Relaxed surfaces of CdSiP2 (Pca21)

Miller indices refer to the conventional cell with roughly a = 6.6 Å, b = 8.0 Å, c = 12.8 Å. A slab's termination, or an adsorbate's site, needn't be the most stable one. Unless it was free, the lattice is the bulk crystal's, which may come from another functional.

A (010) slab (16 Cd, 32 P and 16 Si atoms), relaxed in r2SCAN+rVV10:
64
Lattice="6.5921 0 0 0 12.7797 0 0 0 28.7194" pbc="T T F"
P 4.785 0.512 6.872
P 5.103 6.902 6.872
P 0.87 4.186 7.472
P 2.426 10.576 7.472
Cd 5.233 2.877 7.617
Cd 4.655 9.266 7.617
Si 0.291 6.289 7.877
Si 3.005 12.679 7.877
Cd 5.815 0.021 9.237
P 1.591 1.007 9.185
Cd 4.073 6.41 9.237
P 1.705 7.397 9.185
Si 1.717 3.271 9.349
Si 1.579 9.661 9.349
P 3.87 3.889 9.535
P 6.018 10.279 9.535
P 0.569 3.904 11.187
P 2.727 10.294 11.187
Cd 2.544 0.059 11.398
Si 5.022 3.238 11.359
Cd 0.752 6.449 11.398
Si 4.866 9.627 11.359
P 4.929 0.99 11.482
P 4.959 7.38 11.482
P 4.144 4.175 13.191
P 5.744 10.564 13.191
Si 5.786 0.047 13.338
Cd 1.763 3.232 13.337
Si 4.102 6.436 13.338
Cd 1.533 9.622 13.337
P 1.345 0.712 13.558
P 1.951 7.102 13.558
P 4.641 0.712 15.162
P 5.247 7.102 15.162
Si 2.49 0.047 15.382
Cd 5.059 3.232 15.382
Si 0.806 6.436 15.382
Cd 4.829 9.622 15.382
P 0.848 4.175 15.528
P 2.448 10.564 15.528
P 1.633 0.99 17.238
P 1.663 7.38 17.238
Cd 5.84 0.059 17.321
Cd 4.048 6.449 17.321
Si 1.726 3.238 17.36
Si 1.57 9.627 17.36
P 3.865 3.904 17.532
P 6.023 10.294 17.532
P 0.574 3.889 19.184
P 2.722 10.279 19.184
Si 5.013 3.271 19.371
Si 4.875 9.661 19.371
Cd 2.519 0.021 19.483
P 4.888 1.007 19.534
Cd 0.777 6.41 19.483
P 5.001 7.397 19.534
Si 3.587 6.289 20.842
Si 6.301 12.679 20.842
Cd 1.937 2.877 21.103
Cd 1.359 9.266 21.103
P 4.166 4.186 21.248
P 5.722 10.576 21.248
P 1.489 0.512 21.848
P 1.807 6.902 21.848

A (010) slab (16 Cd, 32 P and 16 Si atoms), relaxed in r2SCAN+rVV10:
64
Lattice="6.5921 0 0 0 12.7797 0 0 0 28.7514" pbc="T T F"
P 0.614 3.891 6.883
P 2.682 10.281 6.883
P 5.208 0.94 7.414
P 4.68 7.33 7.414
Si 5.474 3.111 7.836
Cd 0.365 6.226 7.756
Si 4.414 9.501 7.836
Cd 2.931 12.616 7.756
Cd 1.631 3.22 9.202
P 4.032 4.126 9.173
Cd 1.665 9.61 9.202
P 5.856 10.516 9.173
Si 5.831 0.017 9.352
Si 4.057 6.407 9.352
P 1.393 0.692 9.593
P 1.903 7.082 9.593
P 4.703 0.674 11.201
P 5.185 7.064 11.201
Si 2.545 0.031 11.407
Cd 5.001 3.211 11.412
Si 0.751 6.421 11.407
Cd 4.887 9.6 11.412
P 0.816 4.149 11.507
P 2.48 10.539 11.507
P 1.647 0.973 13.23
P 1.649 7.363 13.23
Cd 5.889 0.02 13.364
Si 1.683 3.216 13.36
Cd 3.999 6.41 13.364
Si 1.613 9.606 13.36
P 3.818 3.879 13.575
P 6.071 10.269 13.575
P 0.522 3.879 15.176
P 2.775 10.269 15.176
Cd 2.593 0.02 15.388
Si 4.979 3.216 15.391
Cd 0.703 6.41 15.388
Si 4.909 9.606 15.391
P 4.943 0.973 15.522
P 4.945 7.363 15.522
P 4.112 4.149 17.245
P 5.776 10.539 17.245
Si 5.841 0.031 17.344
Cd 1.705 3.211 17.34
Si 4.047 6.421 17.344
Cd 1.591 9.6 17.34
P 1.407 0.674 17.55
P 1.889 7.064 17.55
P 4.689 0.692 19.158
P 5.199 7.082 19.158
Si 2.535 0.017 19.4
Si 0.761 6.407 19.4
Cd 4.927 3.22 19.55
Cd 4.961 9.61 19.55
P 0.736 4.126 19.579
P 2.56 10.516 19.579
Si 2.178 3.111 20.915
Si 1.118 9.501 20.915
Cd 3.661 6.226 20.995
Cd 6.227 12.616 20.995
P 1.912 0.94 21.338
P 1.384 7.33 21.338
P 3.91 3.891 21.869
P 5.978 10.281 21.869

A (110) slab (24 Cd, 48 P and 24 Si atoms), relaxed in r2SCAN+rVV10:
96
Lattice="10.3683 0 0 0 12.7797 0 0 0 29.4967" pbc="T T F"
P 1.808 2.591 6.965
Cd 2.687 0.369 7.544
P 4.935 12.108 7.493
Cd 3.98 3.372 7.969
P 4.285 5.906 7.977
Cd 4.479 9.795 8.237
P 8.943 2.66 8.485
P 6.695 8.548 8.514
Si 0.777 3.165 8.847
P 0.825 5.443 8.84
Cd 9.078 0.236 8.939
Si 6.107 6.512 8.998
P 0.947 11.846 9.121
P 2.622 8.583 9.481
Si 2.734 6.28 9.583
Si 5.313 12.703 9.577
P 5.515 2.212 9.661
Si 0.805 9.737 9.69
Si 7.517 3.078 10.166
P 7.419 5.339 10.248
P 7.307 11.794 10.199
Si 7.407 9.568 10.368
Cd 9.77 6.245 10.727
P 9.512 8.818 10.705
P 1.59 2.285 10.802
Si 1.755 0.042 11.019
P 3.875 12.12 11.27
Cd 3.912 3.151 11.457
P 3.508 5.7 11.632
Cd 3.75 9.6 11.674
Cd 5.95 6.342 12.145
P 6.175 8.889 12.124
P 8.148 2.471 12.264
Cd 8.386 12.72 12.33
Cd 0.197 3.162 12.724
P 0.476 12.1 12.757
Cd 0.096 9.579 13.014
P 0.139 5.691 13.13
Si 2.274 6.326 13.413
P 2.375 8.595 13.594
Cd 4.762 12.75 13.573
P 4.803 2.506 13.77
Si 6.941 3.141 14.032
P 7.025 5.385 14.228
Si 6.828 9.547 14.177
P 7.019 11.782 14.234
Si 9.005 6.349 14.683
P 8.802 8.608 14.67
P 1.347 2.218 14.826
Si 1.144 12.739 14.813
Si 3.321 3.157 15.319
P 3.13 5.392 15.263
P 3.124 11.775 15.269
Si 3.208 9.531 15.465
P 5.346 8.896 15.727
P 7.774 2.205 15.903
Cd 5.387 6.36 15.924
Si 7.875 12.716 16.084
P 10.01 12.081 16.367
Cd 10.052 3.189 16.483
P 9.673 5.711 16.74
Cd 9.952 9.552 16.773
Cd 1.763 6.33 17.167
P 2.001 8.861 17.233
P 3.974 2.499 17.373
Cd 4.199 12.732 17.352
Cd 6.399 3.211 17.823
P 6.641 12.089 17.864
Cd 6.237 9.541 18.039
P 6.274 5.73 18.227
Si 8.394 6.432 18.477
P 8.558 8.675 18.695
P 0.637 2.428 18.792
Cd 0.379 12.635 18.769
Si 2.742 3.179 19.129
P 2.73 11.729 19.248
P 2.842 5.405 19.297
Si 2.632 9.468 19.331
Si 9.343 3.347 19.807
P 4.634 8.602 19.836
Si 4.835 6.313 19.919
Si 7.415 12.67 19.914
P 7.527 2.193 20.016
P 9.202 5.456 20.375
Si 4.042 0.122 20.498
Cd 1.071 6.626 20.558
Si 9.372 9.554 20.65
P 9.324 11.832 20.656
P 3.454 2.158 20.983
P 1.206 9.05 21.011
Cd 5.67 3.405 21.259
Cd 6.169 9.762 21.528
P 5.864 12.296 21.52
P 5.213 5.718 22.004
Cd 7.461 6.759 21.953
P 8.341 8.981 22.532

A (320) slab (48 Cd, 96 P and 48 Si atoms), relaxed in r2SCAN+rVV10:
192
Lattice="12.7797 0 0 0 27.3905 0 0 0 26.2469" pbc="T T F"
P 12.109 21.536 6.972
P 2.572 24.702 7.018
P 5.39 15.057 7.189
P 11.797 14.732 7.271
P 2.567 17.297 7.344
P 8.562 13.129 7.507
Cd 0.346 23.75 7.457
P 8.555 19.599 7.62
P 5.902 22.07 7.554
Cd 3.373 22.4 7.612
Cd 0.089 16.942 7.732
Cd 9.795 21.849 7.796
Si 9.723 14.913 7.917
Si 3.324 15.333 7.975
Si 6.5 13.448 8.151
Si 6.528 20.101 8.207
P 12.245 11.556 8.753
P 2.099 13.79 8.85
Si 12.699 20.773 8.947
P 12.106 4.391 8.954
P 2.571 7.49 9.002
P 2.211 20.566 8.99
P 5.428 25.32 9.031
P 2.638 0.216 9.109
P 9.161 9.007 9.137
Si 12.547 13.651 9.143
P 11.797 18.687 9.15
Si 3.147 25.375 9.06
Si 3.062 18.525 9.177
P 5.33 18.586 9.204
Cd 9.763 11.474 9.337
Cd 6.36 16.283 9.347
P 8.89 16.384 9.29
Si 9.573 18.538 9.306
P 8.577 23.462 9.325
P 11.839 25.167 9.322
Si 6.278 23.315 9.421
P 5.86 4.877 9.473
Cd 3.33 5.145 9.549
Cd 0.25 6.661 9.476
P 5.751 11.855 9.466
Cd 0.215 0.021 9.566
P 8.571 2.489 9.618
Cd 3.246 11.721 9.614
Cd 6.806 9.398 9.701
Cd 9.784 4.784 9.763
Si 9.728 25.203 9.905
Si 6.511 2.908 10.141
P 2.269 24.201 10.823
P 2.178 3.347 10.939
Si 12.666 3.618 10.931
P 12.111 21.872 10.874
Si 3.07 1.286 11.034
Cd 12.648 10.43 10.963
Si 0.025 24.016 11.04
P 5.333 1.375 11.113
P 11.771 1.527 11.138
Si 3.086 8.057 11.053
P 12.077 14.777 11.073
Cd 3.144 14.974 11.055
Cd 12.703 17.262 11.068
P 2.466 17.449 11.073
Cd 3.157 21.813 11.077
Si 9.567 8.288 11.186
P 8.879 19.435 11.239
Cd 6.231 26.353 11.166
P 8.802 26.653 11.197
Si 9.542 1.401 11.309
P 5.362 8.033 11.258
P 11.808 8.039 11.287
Cd 9.588 21.92 11.274
P 5.702 22.163 11.281
Si 6.377 6.022 11.351
P 8.618 6.256 11.438
P 2.413 10.203 11.377
Cd 9.56 15.026 11.422
Cd 6.333 19.688 11.372
P 8.641 12.66 11.483
Si 6.386 12.787 11.461
P 5.695 14.943 11.473
P 12.097 4.701 12.867
P 2.215 6.979 12.858
P 2.196 13.49 12.915
Cd 12.703 0.057 12.999
P 2.468 0.26 12.966
Cd 3.146 4.598 12.952
Si 12.712 6.863 12.97
Si 12.701 13.712 12.954
Si 3.139 18.35 13.032
Cd 12.775 20.64 12.996
P 12.082 24.926 12.998
Cd 3.178 25.174 12.977
P 8.925 9.394 13.076
Si 3.138 11.44 13.096
P 5.385 11.614 13.077
P 11.772 11.675 13.052
Cd 6.314 2.447 13.248
P 5.692 4.969 13.249
Si 9.529 11.545 13.215
P 5.382 18.22 13.195
P 11.775 18.281 13.17
Si 9.528 18.455 13.151
P 2.535 20.501 13.171
P 8.858 2.244 13.281
Cd 9.568 4.721 13.27
Cd 6.385 9.255 13.251
Si 6.311 16.183 13.293
P 8.586 16.405 13.332
Si 6.323 23.032 13.277
Cd 9.536 25.297 13.295
P 8.605 22.916 13.389
P 5.707 25.194 13.38
Cd 3.17 14.869 14.825
P 12.085 14.952 14.774
Si 12.775 17.108 14.785
P 2.251 17.235 14.764
P 2.228 23.639 14.809
Si 3.152 1.103 14.938
Cd 12.723 10.207 14.875
P 8.803 19.692 14.87
Si 12.767 23.873 14.896
P 12.092 7.731 14.966
Cd 3.198 7.975 14.973
P 2.489 10.46 15.008
P 5.418 21.856 14.96
P 11.752 21.862 14.989
P 5.381 0.978 15.109
P 11.723 1.13 15.134
P 2.412 3.242 15.05
Cd 12.621 3.542 15.081
Si 3.177 21.607 15.061
Si 9.46 1.218 15.213
Si 6.415 5.879 15.207
Cd 9.547 8.081 15.17
P 8.856 12.446 15.174
Cd 6.313 12.632 15.179
Cd 9.534 14.921 15.192
P 5.687 15.117 15.174
Si 9.476 21.838 15.194
Cd 6.258 19.465 15.284
Si 6.276 26.277 15.316
P 8.568 26.548 15.307
P 8.658 5.694 15.424
P 5.721 8.023 15.373
Si 0.121 26.987 16.106
Si 3.338 4.692 16.342
Cd 0.416 20.496 16.546
Cd 3.394 25.111 16.484
P 2.181 0.016 16.629
Cd 9.636 18.174 16.633
Cd 6.605 2.483 16.681
Cd 9.72 24.75 16.698
Si 12.668 6.58 16.826
P 12.141 18.04 16.781
Cd 6.64 23.233 16.771
P 12.25 25.017 16.774
P 5.449 4.728 16.925
P 2.187 6.433 16.922
Si 3.183 11.357 16.941
Cd 12.75 13.612 16.9
Cd 3.373 18.42 16.909
P 11.72 11.309 17.043
P 2.5 13.511 16.957
P 9.028 2.288 17.138
P 5.407 11.208 17.097
Si 9.452 11.37 17.07
Si 6.157 16.244 17.104
P 2.771 20.888 17.11
Si 9.537 4.52 17.187
P 11.818 4.575 17.216
P 8.961 22.404 17.245
Si 6.31 9.122 17.3
P 8.601 9.329 17.257
P 5.716 25.504 17.293
P 8.489 16.105 17.397
P 5.855 18.339 17.494
Si 0.138 9.794 18.04
Si 0.11 16.447 18.096
Si 9.714 14.562 18.271
Si 3.333 14.981 18.33
Cd 3.406 8.046 18.451
Cd 6.479 12.953 18.515
Cd 9.763 7.494 18.635
P 2.165 10.295 18.627
P 12.292 7.824 18.693
P 2.172 16.766 18.74
Cd 6.736 6.145 18.79
P 8.957 12.598 18.903
P 5.407 15.163 18.976
P 11.78 14.838 19.057
P 8.962 5.193 19.229
P 5.719 8.359 19.275

A (100) slab (16 Cd, 32 P and 16 Si atoms), relaxed in r2SCAN+rVV10:
64
Lattice="8.0029 0 0 0 12.7797 0 0 0 26.422" pbc="T T F"
P 4.721 9.182 6.811
P 1.123 8.652 7.602
Cd 5.097 6.96 7.707
P 7.216 12.357 7.786
Si 1.109 6.595 8.047
P 2.77 11.834 8.029
P 2.96 5.384 8.073
Si 3.096 9.64 8.238
Cd 6.816 9.84 8.152
Cd 6.898 3.177 8.612
P 7.155 5.684 8.557
Si 2.809 3.355 8.915
P 1.082 2.073 8.958
Cd 5.012 12.498 9.043
Si 0.93 12.496 9.118
P 4.69 2.35 9.453
P 3.179 8.943 10.43
Cd 3.048 6.425 10.619
Si 6.97 6.388 10.738
P 6.814 8.635 10.651
Cd 1.038 3.142 11.445
P 0.868 12.061 11.35
P 5.186 11.768 11.518
Si 5.018 3.117 11.556
P 5.154 5.37 11.581
Cd 1 9.533 11.63
Si 5.002 9.533 11.605
P 0.845 5.687 11.78
P 6.87 2.18 12.393
Si 7.013 12.68 12.441
Cd 3.048 12.715 12.473
P 3.186 2.475 12.676
P 4.817 8.865 13.746
Cd 4.955 6.325 13.949
Si 0.99 6.29 13.981
P 1.133 8.57 14.029
P 7.158 12.077 14.642
Si 3.001 3.143 14.817
Cd 7.003 3.143 14.792
P 2.849 11.76 14.841
P 2.817 5.378 14.904
Si 2.985 9.507 14.866
Cd 6.965 9.532 14.977
P 7.135 5.671 15.072
Si 1.033 12.778 15.684
Cd 4.955 0.036 15.803
P 1.189 2.245 15.771
P 4.824 2.553 15.992
P 3.313 8.74 16.969
Si 7.073 6.106 17.304
Cd 2.991 6.108 17.379
P 6.921 8.463 17.464
Si 5.194 9.745 17.507
Cd 1.105 9.567 17.81
P 0.848 12.074 17.865
Si 4.907 3.25 18.184
Cd 1.187 3.45 18.27
P 5.043 11.774 18.349
Si 6.894 0.205 18.375
P 5.233 5.444 18.393
P 0.787 5.967 18.636
Cd 2.906 0.57 18.715
P 6.88 2.262 18.82
P 3.282 2.792 19.611
